Relaxed structures: Im-3m Cs(110) on 4H SiC(11-20)

4 cells of Cs(110) on 2 of SiC(11-20), with [1-1-1] along [1-100]; the film is strained by +4.4% and −4.4% in the plane and +0.5% along its normal. The learned potential PET-MAD placed the film on the substrate, for up to three pairs of terminations. DFT then relaxed up to 6 Å on each side of the interface, with the rest of the substrate held and the rest of the film rigid, and the same atoms of each slab alone.

The interface (C96Cs12Si96), relaxed in r2SCAN+rVV10:
204
Lattice="5.3243 0 0 0 20.1256 0 0 0 43.2" pbc="T T F"
C 2.645 1.851 7.497
C 2.679 6.88 7.501
C 2.645 11.914 7.497
C 2.679 16.943 7.501
C 0.902 4.351 7.578
C 4.418 9.383 7.58
C 0.902 14.413 7.578
C 4.418 19.446 7.58
Si 2.85 0.123 7.739
Si 2.468 5.153 7.742
Si 2.85 10.186 7.739
Si 2.468 15.216 7.742
Si 1.081 2.62 7.766
Si 4.242 7.652 7.768
Si 1.081 12.683 7.766
Si 4.242 17.715 7.768
C 5.302 1.866 9.034
Si 3.545 2.509 8.988
C 3.55 4.388 9.032
Si 5.302 5.022 9.013
C 0.02 6.898 9.035
Si 1.777 7.544 8.988
C 1.769 9.423 9.032
Si 0.018 10.053 9.015
C 5.302 11.929 9.034
Si 3.545 12.572 8.988
C 3.55 14.45 9.032
Si 5.302 15.085 9.013
C 0.02 16.961 9.035
Si 1.777 17.607 8.988
C 1.769 19.485 9.032
Si 0.018 20.116 9.015
C 2.665 1.886 10.572
Si 0.885 2.518 10.603
C 0.871 4.41 10.584
Si 2.649 5.029 10.599
C 2.658 6.919 10.571
Si 4.438 7.549 10.603
C 4.45 9.441 10.587
Si 2.672 10.06 10.599
C 2.665 11.949 10.572
Si 0.885 12.581 10.603
C 0.871 14.473 10.584
Si 2.649 15.092 10.599
C 2.658 16.982 10.571
Si 4.438 17.612 10.603
C 4.45 19.504 10.587
Si 2.672 20.123 10.599
C 5.322 1.882 12.124
Si 3.547 2.513 12.117
C 3.547 4.406 12.12
Si 5.322 5.027 12.123
C 0.002 6.913 12.123
Si 1.776 7.545 12.117
C 1.777 9.437 12.121
Si 0.002 10.059 12.123
C 5.322 11.945 12.124
Si 3.547 12.576 12.117
C 3.547 14.469 12.12
Si 5.322 15.09 12.123
C 0.002 16.976 12.123
Si 1.776 17.608 12.117
C 1.777 19.5 12.121
Si 0.002 20.122 12.123
Si 2.662 -0.001 13.658
C 2.662 1.884 13.658
Si 0.887 2.515 13.658
C 0.887 4.407 13.658
Si 2.662 5.03 13.658
C 2.662 6.916 13.658
Si 4.437 7.546 13.658
C 4.437 9.438 13.658
Si 2.662 10.062 13.658
C 2.662 11.947 13.658
Si 0.887 12.578 13.658
C 0.887 14.47 13.658
Si 2.662 15.093 13.658
C 2.662 16.979 13.658
Si 4.437 17.609 13.658
C 4.437 19.501 13.658
Si 0 -0.001 15.194
C 0 1.884 15.194
Si 3.549 2.515 15.194
C 3.549 4.407 15.194
Si 0 5.03 15.194
C 0 6.916 15.194
Si 1.775 7.546 15.194
C 1.775 9.438 15.194
Si 0 10.062 15.194
C 0 11.947 15.194
Si 3.549 12.578 15.194
C 3.549 14.47 15.194
Si 0 15.093 15.194
C 0 16.979 15.194
Si 1.775 17.609 15.194
C 1.775 19.501 15.194
Si 2.662 -0.001 16.732
C 2.662 1.884 16.732
Si 0.887 2.515 16.732
C 0.887 4.407 16.732
Si 2.662 5.03 16.732
C 2.662 6.916 16.732
Si 4.437 7.546 16.732
C 4.437 9.438 16.732
Si 2.662 10.062 16.732
C 2.662 11.947 16.732
Si 0.887 12.578 16.732
C 0.887 14.47 16.732
Si 2.662 15.093 16.732
C 2.662 16.979 16.732
Si 4.437 17.609 16.732
C 4.437 19.501 16.732
Si 0 -0.001 18.268
C 0 1.884 18.268
Si 3.549 2.515 18.268
C 3.549 4.407 18.268
Si 0 5.03 18.268
C 0 6.916 18.268
Si 1.775 7.546 18.268
C 1.775 9.438 18.268
Si 0 10.062 18.268
C 0 11.947 18.268
Si 3.549 12.578 18.268
C 3.549 14.47 18.268
Si 0 15.093 18.268
C 0 16.979 18.268
Si 1.775 17.609 18.268
C 1.775 19.501 18.268
C 2.66 1.882 19.805
Si 0.884 2.511 19.814
C 0.887 4.403 19.806
Si 2.661 5.029 19.806
C 2.664 6.914 19.805
Si 4.44 7.542 19.814
C 4.437 9.435 19.806
Si 2.663 10.06 19.806
C 2.66 11.945 19.805
Si 0.884 12.573 19.815
C 0.888 14.465 19.805
Si 2.662 15.091 19.806
C 2.665 16.977 19.805
Si 4.441 17.605 19.814
C 4.437 19.497 19.806
Si 2.663 20.122 19.806
Si 0.007 -0.001 21.334
Si 3.547 2.519 21.335
C 3.541 4.409 21.344
Si 5.317 5.031 21.334
Si 1.777 7.55 21.334
C 1.783 9.44 21.344
Si 0.007 10.062 21.336
Si 3.548 12.582 21.335
C 3.543 14.472 21.343
Si 5.319 15.093 21.333
Si 1.778 17.613 21.336
C 1.783 19.503 21.344
C 0 1.884 21.359
C 5.324 6.916 21.361
C 0.001 11.947 21.361
C 0.001 16.978 21.36
C 2.646 1.876 22.886
Si 0.877 2.499 22.943
C 0.902 4.382 22.885
Si 2.66 5.026 22.916
C 2.675 6.906 22.887
Si 4.444 7.531 22.944
C 4.42 9.415 22.885
Si 2.663 10.059 22.916
C 2.649 11.939 22.888
Si 0.879 12.561 22.947
C 0.908 14.445 22.885
Si 2.664 15.091 22.916
C 2.677 16.971 22.888
Si 4.447 17.593 22.945
C 4.418 19.476 22.885
Si 2.661 20.122 22.917
Si 0.152 0.105 24.189
Si 3.714 2.62 24.203
Si 5.172 5.132 24.198
Si 1.602 7.653 24.196
Si 0.15 10.166 24.199
Si 3.719 12.685 24.205
Si 5.172 15.201 24.186
Si 1.611 17.715 24.208
C 3.562 4.378 24.388
C 1.759 9.409 24.385
C 3.568 14.445 24.389
C 1.758 19.476 24.39
C 5.307 1.858 24.474
C 0.012 6.889 24.476
C 5.31 11.922 24.481
C 0.018 16.952 24.477
Cs 1.939 1.523 26.969
Cs 3.343 6.542 26.959
Cs 2.019 11.474 26.982
Cs 3.359 16.533 26.991
Cs 3.299 4.205 31.461
Cs 4.63 9.236 31.461
Cs 0.637 14.268 31.461
Cs 1.968 19.299 31.461
Cs 5.297 1.688 35.833
Cs 1.304 6.719 35.833
Cs 2.634 11.751 35.833
Cs 3.966 16.782 35.833

The strained slab of Im-3m Cs(110) alone (Cs12), relaxed in r2SCAN+rVV10:
12
Lattice="5.3243 0 0 0 20.1256 0 0 0 22.4" pbc="T T F"
Cs 4.059 6.888 6.678
Cs 1.14 1.93 6.904
Cs 4.234 16.995 7.019
Cs 2.05 11.943 7.06
Cs 3.29 4.336 11.35
Cs 4.621 9.367 11.35
Cs 0.627 14.399 11.35
Cs 1.958 19.43 11.35
Cs 5.287 1.819 15.722
Cs 1.294 6.85 15.722
Cs 2.625 11.882 15.722
Cs 3.956 16.913 15.722
